Relaxed surfaces of Cd8Ag5 (I-43m)

Miller indices refer to the conventional cell with roughly a = 9.9 Å. A slab's termination, or an adsorbate's site, needn't be the most stable one. Unless it was free, the lattice is the bulk crystal's, which may come from another functional.

A (110) slab (20 Ag and 32 Cd atoms), relaxed in r2SCAN+rVV10 with the first 18 atoms held:
52
Lattice="8.6105 0 0 -2.8702 8.1181 0 0 0 26.653" pbc="T T F"
Cd 2.237 3.164 11.361
Cd 6.671 5.199 11.785
Cd 2.678 8.022 11.785
Ag 3.863 5.463 12.243
Cd 2.678 0.368 12.256
Cd -0.546 2.647 12.256
Ag 4.916 2.612 12.317
Ag 0.824 5.506 12.317
Cd 5.548 7.846 12.423
Cd 2.678 3.787 14.23
Ag 6.565 1.447 14.336
Ag -0.824 6.671 14.336
Ag 0.993 1.404 14.41
Cd 5.548 4.427 14.397
Cd 2.324 6.706 14.397
Cd 3.801 1.14 14.868
Cd -0.192 3.963 14.868
Cd 5.108 7.223 15.292
Cd 2.614 0.269 7.241
Cd -0.618 2.554 7.241
Cd 5.537 7.831 7.159
Ag 5.051 2.661 7.443
Ag 0.825 5.649 7.443
Cd 6.649 5.137 7.491
Ag 3.835 5.423 7.499
Cd 2.627 7.981 7.491
Cd 2.215 3.132 7.941
Ag 0.857 1.212 9.845
Ag 3.826 1.23 9.763
Cd 6.673 1.648 9.761
Ag -0.116 4.018 9.763
Cd 4.809 4.061 9.83
Cd 2.226 5.887 9.83
Cd -0.67 6.841 9.761
Ag 4.922 6.961 9.845
Cd 1.938 0.002 16.823
Cd -0.644 1.828 16.823
Ag 2.052 2.902 16.808
Ag 3.727 5.271 16.808
Cd 5.07 2.782 16.892
Ag 6.697 5.289 16.89
Cd 0.933 5.707 16.892
Ag 2.754 8.077 16.89
Cd 5.085 7.191 18.712
Cd 3.779 1.078 19.162
Ag 0.965 1.364 19.154
Ag 6.565 1.59 19.21
Cd -0.243 3.922 19.162
Ag -0.689 6.72 19.21
Cd 5.484 4.328 19.412
Cd 2.252 6.613 19.412
Cd 2.667 3.772 19.494

A (211) slab (30 Ag and 48 Cd atoms), relaxed in r2SCAN+rVV10 with the first 26 atoms held:
78
Lattice="8.6105 0 0 0 14.061 0 0 0 25.9541" pbc="T T F"
Cd 2.678 4.419 11.259
Cd 2.678 9.642 11.259
Cd 8.418 5.056 11.435
Cd 8.418 9.005 11.435
Cd 4.769 0 11.531
Ag 8.502 0 11.531
Cd 5.548 4.585 11.899
Cd 5.548 9.476 11.899
Cd 6.671 1.974 12.671
Ag 3.694 7.03 12.697
Cd 6.671 12.087 12.671
Ag 6.733 7.03 12.782
Ag 3.863 2.432 12.935
Ag 3.863 11.629 12.935
Ag 0.824 2.506 12.978
Ag 0.824 11.555 12.978
Cd 2.237 0 13.321
Cd 0.93 7.03 13.311
Ag 7.786 4.525 14.143
Ag 7.786 9.536 14.143
Cd 2.324 4.585 14.178
Cd 2.324 9.476 14.178
Ag 4.916 0 14.424
Cd 8.065 0 14.354
Cd 5.108 5.48 14.695
Cd 5.108 8.581 14.695
Cd 5.317 2.191 7.32
Cd 8.109 2.523 7.258
Cd 8.109 11.537 7.258
Cd 5.317 11.87 7.32
Cd 2.368 2.258 7.638
Cd 2.368 11.803 7.638
Ag 5.352 7.03 7.689
Cd 2.419 7.03 7.797
Cd 3.889 4.625 8.37
Cd 3.889 9.436 8.37
Ag 0.809 0 8.606
Cd 8.093 7.03 8.635
Ag 3.819 0 8.668
Ag 1.02 4.593 8.814
Ag 1.02 9.468 8.814
Cd 6.63 0 9.026
Ag 6.645 4.623 8.992
Ag 6.645 9.438 8.992
Cd 8.065 2.439 10.17
Ag 4.997 2.46 10.156
Ag 4.997 11.601 10.156
Cd 8.065 11.622 10.17
Cd 5.186 7.03 10.338
Ag 1.807 7.03 10.55
Cd 2.258 1.563 10.601
Cd 2.258 12.498 10.601
Cd 5.87 2.561 15.355
Cd 5.87 11.5 15.355
Ag 2.797 7.03 15.472
Cd 3.036 1.79 15.583
Cd 7.77 7.03 15.592
Cd 3.036 12.271 15.583
Cd 0.286 2.64 15.793
Cd 0.286 11.421 15.793
Ag 0.822 0 16.94
Ag 6.395 0 16.886
Ag 3.432 4.632 16.993
Ag 3.432 9.429 16.993
Ag 6.601 4.665 17.074
Ag 6.601 9.396 17.074
Cd 5.03 7.03 17.555
Cd 3.655 0 18.11
Ag 2.068 2.316 18.133
Ag 2.068 11.745 18.133
Cd 4.941 2.562 18.219
Cd 0.62 4.635 18.163
Cd 2.11 7.03 18.173
Cd 0.62 9.426 18.163
Cd 4.941 11.499 18.219
Ag 7.788 7.03 18.306
Cd 7.765 2 18.394
Cd 7.765 12.061 18.394

A (100) slab (30 Ag and 48 Cd atoms), relaxed in r2SCAN+rVV10:
78
Lattice="9.9426 0 0 0 9.9426 0 0 0 29.3139" pbc="T T F"
Cd 3.066 2.974 7.704
Ag 0.32 3.606 7.695
Ag 9.623 6.337 7.695
Cd 6.877 6.968 7.704
Cd 1.104 0.965 8.034
Cd 8.839 8.977 8.034
Ag 4.971 4.971 8.684
Cd 5.613 2.169 8.834
Cd 7.784 4.382 8.756
Cd 2.158 5.561 8.756
Cd 4.329 7.774 8.834
Ag 8.359 1.65 8.925
Ag 1.584 8.292 8.925
Cd 3.421 0.39 9.878
Cd 6.522 9.552 9.878
Cd 0.255 3.23 10.479
Ag 3.264 3.324 10.549
Ag 6.678 6.618 10.549
Cd 9.688 6.713 10.479
Ag 0 0 10.692
Cd 6.068 3.91 11.216
Cd 3.874 6.033 11.216
Cd 7.957 1.702 11.77
Cd 1.986 8.24 11.77
Ag 4.942 1.419 12.12
Ag 5.001 8.524 12.12
Cd 1.922 1.629 12.282
Ag 1.448 4.981 12.268
Ag 8.495 4.962 12.268
Cd 8.021 8.314 12.282
Cd 3.834 3.815 13.366
Cd 6.108 6.128 13.366
Ag 0 0 13.578
Cd 9.701 3.082 13.906
Cd 0.242 6.861 13.906
Cd 6.767 0.309 14.011
Ag 6.74 3.209 13.964
Ag 3.203 6.733 13.964
Cd 3.175 9.634 14.011
Ag 1.762 1.768 15.349
Cd 4.662 1.796 15.303
Cd 5.28 8.147 15.303
Ag 8.181 8.174 15.349
Cd 1.89 4.729 15.408
Cd 8.053 5.213 15.408
Ag 4.971 4.971 15.736
Cd 8.786 1.137 15.948
Cd 1.156 8.806 15.948
Cd 6.6 3.049 17.032
Ag 0.009 3.523 17.045
Ag 9.933 6.419 17.045
Cd 3.343 6.893 17.032
Ag 6.39 0.029 17.194
Ag 3.553 9.913 17.194
Cd 3.269 2.986 17.544
Cd 6.674 6.957 17.544
Cd 1.062 1.097 18.098
Cd 8.881 8.846 18.098
Ag 4.971 4.971 18.622
Ag 8.296 1.707 18.765
Cd 8.201 4.716 18.835
Cd 1.742 5.226 18.835
Ag 1.647 8.236 18.765
Cd 5.362 1.551 19.436
Cd 4.581 8.392 19.436
Ag 3.321 3.387 20.389
Ag 6.622 6.555 20.389
Cd 2.802 0.642 20.48
Cd 7.14 9.301 20.48
Ag 0 0 20.629
Cd 0.589 2.813 20.558
Cd 9.353 7.129 20.558
Cd 5.937 3.868 21.28
Cd 4.006 6.075 21.28
Cd 7.946 1.906 21.609
Ag 8.577 4.652 21.619
Ag 1.366 5.291 21.619
Cd 1.997 8.037 21.609

A (411) slab (50 Ag and 80 Cd atoms), relaxed in r2SCAN+rVV10 with the first 41 atoms held:
130
Lattice="14.061 0 0 -7.0305 14.9139 0 0 0 25.6561" pbc="T T F"
Cd 0 9.027 10.814
Cd -2.611 11.711 11.056
Cd 2.611 11.711 11.056
Cd 1.974 1.624 11.158
Cd 12.087 1.624 11.158
Ag 7.03 1.595 11.282
Cd 4.585 6.217 11.426
Cd 9.476 6.217 11.426
Cd 7.03 9.773 11.887
Ag -4.525 13.962 12.206
Ag 4.525 13.962 12.206
Ag 0 3.79 12.368
Cd -2.445 9.123 12.453
Cd 2.445 9.123 12.453
Cd 0 13.951 12.555
Cd 5.48 3.68 12.68
Cd 8.581 3.68 12.68
Ag 0 11.124 12.716
Cd -1.974 6.235 12.788
Cd 1.974 6.235 12.788
Ag 4.525 0.952 12.879
Ag 9.536 0.952 12.879
Ag 7.03 6.18 12.903
Cd 7.03 12.696 12.92
Ag -4.599 11.027 12.991
Ag 4.599 11.027 12.991
Cd 0 0.741 13.157
Cd 2.611 3.425 13.4
Cd 11.45 3.425 13.4
Cd 5.056 8.253 13.501
Cd 9.005 8.253 13.501
Ag 0 8.223 13.625
Cd -2.445 12.845 13.769
Cd 2.445 12.845 13.769
Cd 7.03 1.487 14.23
Ag 4.525 5.677 14.549
Ag 9.536 5.677 14.549
Ag 7.03 10.418 14.711
Cd 2.445 0.838 14.797
Cd 11.616 0.838 14.797
Cd 0 5.665 14.898
Cd -4.749 11.116 7.686
Cd 4.749 11.116 7.686
Cd 0 10.922 7.787
Cd 0 14.198 7.848
Ag 4.75 0.839 7.897
Ag 9.311 0.839 7.897
Cd -1.517 5.528 7.91
Cd 1.517 5.528 7.91
Ag 7.03 5.855 7.906
Cd 0 0.879 7.955
Cd 4.931 7.857 8.088
Cd 9.13 7.857 8.088
Ag 7.03 12.803 8.11
Cd 7.03 2.551 8.201
Ag 0 7.951 8.265
Ag -2.345 12.559 8.319
Ag 2.345 12.559 8.319
Ag 2.443 2.447 8.375
Ag 11.618 2.447 8.375
Cd 4.396 4.98 8.37
Cd 9.665 4.98 8.37
Cd -2.434 9.607 8.368
Cd 2.434 9.607 8.368
Cd -4.61 14.326 8.5
Cd 4.61 14.326 8.5
Ag 7.03 9.895 8.872
Cd 0 3.306 9.436
Ag -2.46 7.36 9.99
Ag 2.46 7.36 9.99
Cd 4.665 2.636 10.114
Cd 9.396 2.636 10.114
Ag 0 12.418 10.171
Cd 7.03 7.408 10.27
Ag 7.03 4.495 10.38
Cd -5.465 12.006 10.377
Cd 5.465 12.006 10.377
Cd -2.116 14.536 10.44
Cd 2.116 14.536 10.44
Ag 2.459 4.438 10.596
Ag 11.602 4.438 10.596
Cd 0 6.07 10.612
Ag 4.55 9.236 10.571
Ag 9.51 9.236 10.571
Ag 7.03 14.473 10.58
Cd -1.616 10.338 14.994
Cd 1.616 10.338 14.994
Ag 0 2.794 15.103
Ag -2.529 7.584 15.218
Ag 2.529 7.584 15.218
Cd -5.185 12.751 15.216
Ag 0 12.779 15.226
Cd 5.185 12.751 15.216
Ag 4.644 2.78 15.301
Ag 9.417 2.78 15.301
Cd 7.03 4.479 15.312
Cd 7.03 7.535 15.537
Cd -4.502 9.83 15.8
Cd 4.502 9.83 15.8
Cd -1.965 14.88 15.781
Cd 1.965 14.88 15.781
Ag 7.03 14.899 16.022
Cd 2.525 4.498 16.227
Cd 11.536 4.498 16.227
Cd 0 8.406 16.604
Ag -2.393 12.336 16.913
Ag 2.393 12.336 16.913
Ag 7.03 2.076 17.119
Cd 4.465 7.299 17.443
Cd 9.596 7.299 17.443
Ag -4.453 14.288 17.437
Ag 4.453 14.288 17.437
Ag 0 4.408 17.515
Ag 7.03 9.715 17.476
Cd 1.5 1.982 17.68
Cd 12.561 1.982 17.68
Cd 5.16 4.39 17.719
Cd 8.901 4.39 17.719
Ag -2.439 9.457 17.65
Ag 2.439 9.457 17.65
Cd 0 11.112 17.834
Cd 7.03 12.782 17.869
Cd 0 14.152 17.87
Ag 7.03 6.427 18.049
Cd 4.327 1.57 18.069
Cd 9.734 1.57 18.069
Cd -1.674 6.606 18.083
Cd 1.674 6.606 18.083
Cd -4.63 11.361 18.242
Cd 4.63 11.361 18.242

A (321) slab (40 Ag and 64 Cd atoms), relaxed in r2SCAN+rVV10 with the first 42 atoms held:
104
Lattice="8.6105 0 0 -2.8702 21.4785 0 0 0 24.9289" pbc="T T F"
Ag 2.046 2.415 10.62
Cd 0.93 10.12 10.603
Cd 5.195 2.468 10.666
Cd 2.678 17.257 10.719
Ag 3.694 9.539 10.804
Ag 6.733 9.62 10.776
Cd -0.192 16.707 11.085
Cd 7.978 3.249 11.343
Cd 0.93 13.997 11.35
Cd 8.418 0.314 11.412
Cd 2.678 21.134 11.465
Ag 2.046 7.337 11.567
Cd 5.195 7.27 11.59
Cd 5.108 11.935 11.615
Ag -1.877 14.396 11.696
Ag 3.694 14.461 11.751
Cd -0.633 6.294 11.929
Cd 2.678 0.03 12.009
Ag -2.046 18.957 12.331
Ag 0.993 18.941 12.414
Cd 1.899 4.603 12.515
Ag 5.632 4.603 12.515
Cd 2.324 11.74 12.63
Ag -0.824 11.727 12.699
Cd 3.801 18.841 12.933
Cd -0.192 8.993 13.083
Cd 3.801 2.449 13.261
Ag 2.046 16.223 13.278
Cd 5.195 16.276 13.323
Ag 0.993 1.949 13.434
Cd 5.548 9.586 13.376
Ag 6.565 1.869 13.462
Cd 2.678 9.036 13.742
Cd 3.801 6.326 14.007
Cd -0.633 17.057 14
Cd 5.548 13.463 14.122
Cd -0.192 14.122 14.07
Ag 2.046 21.144 14.225
Cd 5.195 21.078 14.248
Cd 7.978 4.264 14.272
Ag 0.993 6.725 14.353
Ag 6.565 6.79 14.409
Cd 7.468 5.613 7.392
Ag -0.358 19.764 7.382
Cd 5.374 19.713 7.5
Cd 5.374 2.634 7.667
Ag 4.6 5.349 7.67
Cd -1.827 17.185 7.696
Cd 0.813 12.557 7.85
Cd 2.586 3.269 7.932
Cd 2.25 10.022 7.998
Ag -0.745 10.126 8.135
Ag 3.94 17.242 8.207
Cd 2.415 19.707 8.218
Cd -0.388 2.936 8.255
Ag 0.909 17.349 8.398
Cd 1.087 0.521 8.515
Cd 5.641 7.955 8.484
Cd 5.044 10.89 8.507
Cd 2.776 7.287 8.676
Cd 2.297 14.938 8.659
Ag -0.626 14.922 8.878
Ag 6.807 0.534 8.958
Cd 5.1 14.225 8.956
Ag 3.821 0.513 9.117
Cd -0.078 7.673 9.256
Ag 0.932 5.085 9.64
Cd -1.281 12.345 9.767
Ag 2.931 12.348 9.813
Ag 6.457 5.14 9.882
Cd -0.535 19.434 10.026
Ag 4.663 19.414 10.217
Cd 3.667 4.984 10.332
Cd 5.607 16.753 10.456
Cd -0.599 20.109 14.504
Cd 2.709 13.88 14.614
Ag 0.663 11.152 15.041
Cd 5.208 4.023 15.168
Ag 3.777 11.253 15.169
Ag 5.503 18.348 15.301
Ag 2.03 4.135 15.382
Cd 2.052 18.28 15.387
Ag 4.824 8.606 15.926
Cd 6.498 11.064 15.93
Ag -2.04 15.696 16.017
Cd 2.687 1.478 16.12
Ag 0.959 15.706 16.124
Cd -0.156 1.897 16.212
Cd -0.636 8.57 16.156
Cd 3.826 16.134 16.295
Cd 5.565 1.371 16.672
Cd 2.146 9.364 16.723
Cd 3.834 20.168 16.745
Ag 4.871 13.451 16.764
Ag 0.979 20.507 16.834
Ag -1.99 20.71 16.791
Cd 2.944 6.575 16.917
Cd -0.639 18.093 16.885
Cd 0.154 5.736 16.975
Cd -0.734 13.407 16.956
Cd 2.069 12.624 17.145
Cd 5.877 6.387 17.265
Ag 6.834 3.783 17.422
Ag 3.892 3.898 17.496

A (211) slab (30 Ag and 48 Cd atoms), relaxed in r2SCAN+rVV10 with the first 30 atoms held:
78
Lattice="8.6105 0 0 0 14.061 0 0 0 26.3065" pbc="T T F"
Cd 5.195 7.03 10.918
Ag 2.046 7.03 10.988
Cd 2.237 1.55 11.259
Cd 2.237 12.511 11.259
Cd 2.678 4.419 11.882
Cd 2.678 9.642 11.882
Cd 8.418 5.056 12.058
Cd 8.418 9.005 12.058
Cd 4.769 0 12.154
Ag 8.502 0 12.154
Cd 5.548 4.585 12.522
Cd 5.548 9.476 12.522
Cd 6.671 1.974 13.294
Ag 3.694 7.03 13.32
Cd 6.671 12.087 13.294
Ag 6.733 7.03 13.405
Ag 3.863 2.432 13.558
Ag 0.824 2.506 13.601
Ag 0.824 11.555 13.601
Ag 3.863 11.629 13.558
Cd 2.237 0 13.944
Cd 0.93 7.03 13.934
Ag 7.786 4.525 14.766
Cd 2.324 4.585 14.801
Cd 2.324 9.476 14.801
Ag 7.786 9.536 14.766
Ag 4.916 0 15.047
Cd 8.065 0 14.977
Cd 5.108 5.48 15.318
Cd 5.108 8.581 15.318
Cd 7.846 5.533 7.272
Cd 7.846 8.528 7.272
Cd 8.132 2.501 7.818
Cd 8.132 11.56 7.818
Cd 5.305 2.297 7.974
Cd 5.305 11.764 7.974
Cd 2.046 7.03 8.074
Ag 5.521 7.03 8.177
Cd 2.396 2.292 8.324
Cd 2.396 11.769 8.324
Cd 3.823 4.836 8.965
Cd 3.823 9.225 8.965
Ag 0.82 0 9.186
Ag 3.825 0 9.296
Ag 1.009 4.594 9.428
Ag 1.009 9.467 9.428
Cd 6.638 0 9.497
Ag 6.546 4.578 9.676
Ag 6.546 9.483 9.676
Cd 8.018 7.03 9.928
Cd 8.051 2.408 10.751
Ag 4.967 2.455 10.788
Ag 4.967 11.606 10.788
Cd 8.051 11.653 10.751
Cd 5.662 2.618 15.875
Cd 5.662 11.443 15.875
Cd 2.602 1.918 16.02
Cd 2.602 12.143 16.02
Ag 2.751 7.03 16.14
Cd 7.674 7.03 16.156
Ag 1.02 0 17.437
Ag 6.454 0 17.432
Cd 0.873 4.84 17.523
Cd 0.873 9.221 17.523
Cd 8.118 2.298 17.566
Cd 8.118 11.763 17.566
Ag 3.7 4.682 17.656
Ag 6.635 4.7 17.655
Ag 3.7 9.379 17.656
Ag 6.635 9.361 17.655
Cd 3.703 0 18.407
Cd 5.191 7.03 18.364
Ag 2.198 2.464 18.63
Ag 2.198 11.597 18.63
Cd 5.102 2.46 18.727
Cd 5.102 11.601 18.727
Cd 2.296 7.03 18.947
Ag 8.068 7.03 18.853

A (321) slab (40 Ag and 64 Cd atoms), relaxed in r2SCAN+rVV10 with the first 43 atoms held:
104
Lattice="8.6105 0 0 -2.8702 21.4785 0 0 0 26.2466" pbc="T T F"
Cd 1.899 18.41 10.959
Ag 5.632 18.41 10.959
Ag 2.046 4.056 11.143
Cd 5.195 4.069 11.075
Cd 6.671 11.17 11.378
Cd 2.678 1.323 11.528
Ag 4.916 8.552 11.723
Cd 3.801 16.256 11.706
Cd -0.192 1.915 11.821
Cd -0.546 8.605 11.768
Ag -2.046 15.676 11.907
Ag 0.993 15.757 11.879
Cd 5.548 1.365 12.187
Cd 2.237 9.386 12.445
Cd 2.678 6.451 12.515
Cd 3.801 20.133 12.452
Cd -0.192 5.792 12.567
Cd -0.546 13.407 12.693
Ag 4.916 13.473 12.67
Cd -0.633 18.072 12.717
Ag 0.993 20.533 12.798
Ag -2.046 20.597 12.854
Cd 2.237 12.431 13.031
Cd 5.548 6.167 13.111
Ag 3.694 3.615 13.433
Ag 6.733 3.599 13.517
Ag -0.108 10.739 13.617
Cd 4.769 10.739 13.617
Cd 5.195 17.877 13.732
Ag 2.046 17.863 13.801
Cd 0.93 3.499 14.036
Cd 2.678 15.13 14.185
Cd 2.324 0.934 14.426
Ag 7.786 0.881 14.38
Cd 6.671 8.585 14.363
Ag 3.863 8.086 14.536
Cd -0.192 15.723 14.478
Ag 0.824 8.005 14.564
Cd 5.548 15.172 14.845
Cd 5.108 1.715 15.102
Cd 6.671 12.462 15.109
Cd -0.192 19.6 15.224
Cd 2.678 20.259 15.172
Cd 8.07 0.115 7.281
Cd 2.384 21.384 7.321
Cd -0.521 21.377 7.593
Ag -2.102 19.004 8.257
Ag 0.878 18.97 8.305
Cd 2.11 4.527 8.442
Cd 3.682 18.842 8.406
Cd -0.38 8.881 8.842
Ag -1.268 11.543 8.751
Cd 3.842 2.172 8.863
Cd 5.407 9.382 9.038
Cd 5.074 16.315 8.956
Ag 0.945 1.933 9.143
Ag 2.166 16.327 9.147
Ag 6.584 1.897 9.402
Cd 2.47 9.157 9.448
Cd -0.662 16.9 9.547
Cd 7.942 4.31 9.687
Cd 3.881 6.548 9.728
Cd -0.165 14.019 9.704
Cd 5.554 13.571 9.795
Ag 0.99 6.689 10.049
Cd 5.152 21.043 10.104
Ag 2.104 21.089 10.124
Cd 2.679 13.751 10.246
Ag 6.617 6.682 10.317
Cd -0.631 20.131 10.399
Ag 0.914 11.374 10.659
Ag 3.874 11.254 10.826
Ag -0.696 5.663 15.315
Cd 2.319 5.736 15.304
Ag 0.855 12.881 15.481
Cd 5.161 4.812 15.622
Ag 3.845 12.868 15.551
Cd 2.379 10.411 15.685
Cd 5.586 20.011 15.685
Ag 3.681 17.469 15.976
Ag 2.763 3.081 16.114
Ag 5.225 10.237 16.314
Ag -2.04 17.361 16.415
Cd -0.437 10.418 16.525
Cd 7.913 2.961 16.645
Ag -0.911 14.677 16.897
Cd 0.719 17.243 16.975
Ag 3.641 0.436 17.208
Ag 6.645 0.391 17.214
Cd 5.14 7.596 17.25
Cd 2.279 7.929 17.29
Cd 2.077 14.614 17.258
Cd -0.609 7.741 17.37
Cd 0.834 0.628 17.58
Cd 4.94 15.087 17.666
Ag 6.64 5.262 17.929
Ag -0.846 19.556 17.889
Cd 0.853 5.25 17.961
Ag 3.668 5.273 17.964
Cd 5.249 2.756 18.077
Cd 2.064 19.642 18.205
Cd 4.952 19.069 18.353
Ag 3.038 16.978 18.581
Cd 2.341 2.808 18.801

A (411) slab (50 Ag and 80 Cd atoms), relaxed in r2SCAN+rVV10 with the first 46 atoms held:
130
Lattice="14.061 0 0 -7.0305 14.9139 0 0 0 26.1175" pbc="T T F"
Cd -5.056 12.863 10.906
Cd 5.056 12.863 10.906
Cd 7.03 4.41 11.038
Ag -2.506 7.58 10.996
Ag 2.506 7.58 10.996
Ag 0 12.809 11.021
Ag 4.599 2.741 11.109
Ag 9.462 2.741 11.109
Cd 7.03 7.37 11.275
Cd -4.419 10.054 11.518
Cd 4.419 10.054 11.518
Cd -1.974 14.881 11.619
Cd 1.974 14.881 11.619
Ag 7.03 14.851 11.743
Cd 2.445 4.56 11.887
Cd 11.616 4.56 11.887
Cd 0 8.116 12.348
Ag -2.506 12.305 12.667
Ag 2.506 12.305 12.667
Ag 7.03 2.133 12.829
Cd 4.585 7.466 12.914
Cd 9.476 7.466 12.914
Cd 7.03 12.293 13.016
Cd 1.55 2.022 13.142
Cd 12.511 2.022 13.142
Cd 5.056 4.578 13.249
Cd 9.005 4.578 13.249
Ag 7.03 9.467 13.178
Ag -4.525 14.209 13.34
Ag 4.525 14.209 13.34
Ag 0 4.523 13.364
Cd 0 11.039 13.382
Ag -2.432 9.369 13.453
Ag 2.432 9.369 13.453
Cd 0 13.998 13.619
Cd 4.419 1.768 13.861
Cd 9.642 1.768 13.861
Cd -1.974 6.596 13.963
Cd 1.974 6.596 13.963
Ag 7.03 6.566 14.087
Cd -4.585 11.188 14.23
Cd 4.585 11.188 14.23
Cd 7.03 14.744 14.692
Ag 2.506 4.02 15.01
Ag 11.555 4.02 15.01
Ag 0 8.761 15.173
Cd 4.411 5.737 7.572
Cd 7.081 9.274 8.145
Cd 2.294 9.423 8.162
Cd -2.315 9.551 8.168
Cd 5.844 3.456 8.264
Cd 7.029 12.557 8.289
Cd 11.571 2.794 8.416
Cd 8.834 3.836 8.432
Ag 0.028 4.053 8.389
Cd 1.771 6.374 8.355
Ag -4.748 14.107 8.38
Cd 0.016 14.11 8.369
Ag 4.765 14.14 8.374
Cd 0.013 0.939 8.614
Ag 0.015 11.156 8.57
Ag 7.048 6.212 8.684
Ag 4.614 0.793 8.829
Ag 9.484 0.788 8.801
Cd -2.312 5.736 8.761
Cd 9.483 7.925 8.813
Ag -4.699 10.933 8.782
Ag 4.692 10.955 8.758
Cd 2.775 3.498 8.9
Cd 2.446 12.684 9.016
Cd 4.697 8.131 9.117
Cd -2.429 12.71 9.074
Ag -0.068 8.292 9.369
Cd 7.072 1.542 9.986
Cd 2.352 1.027 10.528
Ag 9.429 5.733 10.522
Ag 4.604 5.703 10.57
Ag 7.027 10.667 10.605
Cd 11.66 0.933 10.658
Cd 0.022 5.756 10.689
Cd 1.567 10.353 10.845
Ag -0.014 2.832 10.883
Cd -1.56 10.346 10.857
Cd -2.395 14.156 15.261
Cd 2.396 14.163 15.317
Cd 7.02 3.999 15.37
Cd 8.746 8.647 15.42
Cd 5.501 8.681 15.458
Ag 7.026 1.125 15.579
Ag 9.541 5.887 15.645
Cd -1.906 11.169 15.598
Cd 1.904 11.186 15.613
Ag 4.503 5.929 15.677
Ag 7.047 11.138 15.685
Ag 2.388 1.112 15.758
Ag 11.686 1.114 15.762
Cd 0.005 2.802 15.765
Cd -0.007 5.831 15.934
Cd 2.662 8.296 16.16
Cd 5.043 13.224 16.219
Cd -5.046 13.204 16.255
Ag 0.004 13.217 16.57
Cd 4.514 2.838 16.667
Cd 9.53 2.765 16.67
Cd 7.01 6.668 17.081
Cd -2.208 8.651 17.096
Ag -4.404 10.586 17.238
Ag 4.673 10.691 17.387
Ag -0.012 0.46 17.589
Cd -2.502 5.737 17.748
Ag -2.584 12.735 17.814
Cd 2.548 5.746 17.901
Ag 0.395 7.803 17.916
Ag 2.594 12.639 17.903
Ag 7.022 2.775 17.992
Ag 9.441 7.696 17.992
Cd -0.153 10.728 17.958
Cd 12.159 2.808 18.131
Ag 4.626 7.822 18.108
Cd 8.483 0.313 18.234
Cd 5.51 0.388 18.233
Cd 1.902 2.783 18.157
Cd 7.137 9.477 18.182
Cd 7.016 12.547 18.303
Ag 0.009 4.794 18.488
Cd 8.794 4.894 18.5
Cd -4.369 14.859 18.539
Cd 4.304 14.87 18.506
Cd 5.276 4.927 18.563
Cd 2.418 9.759 18.702
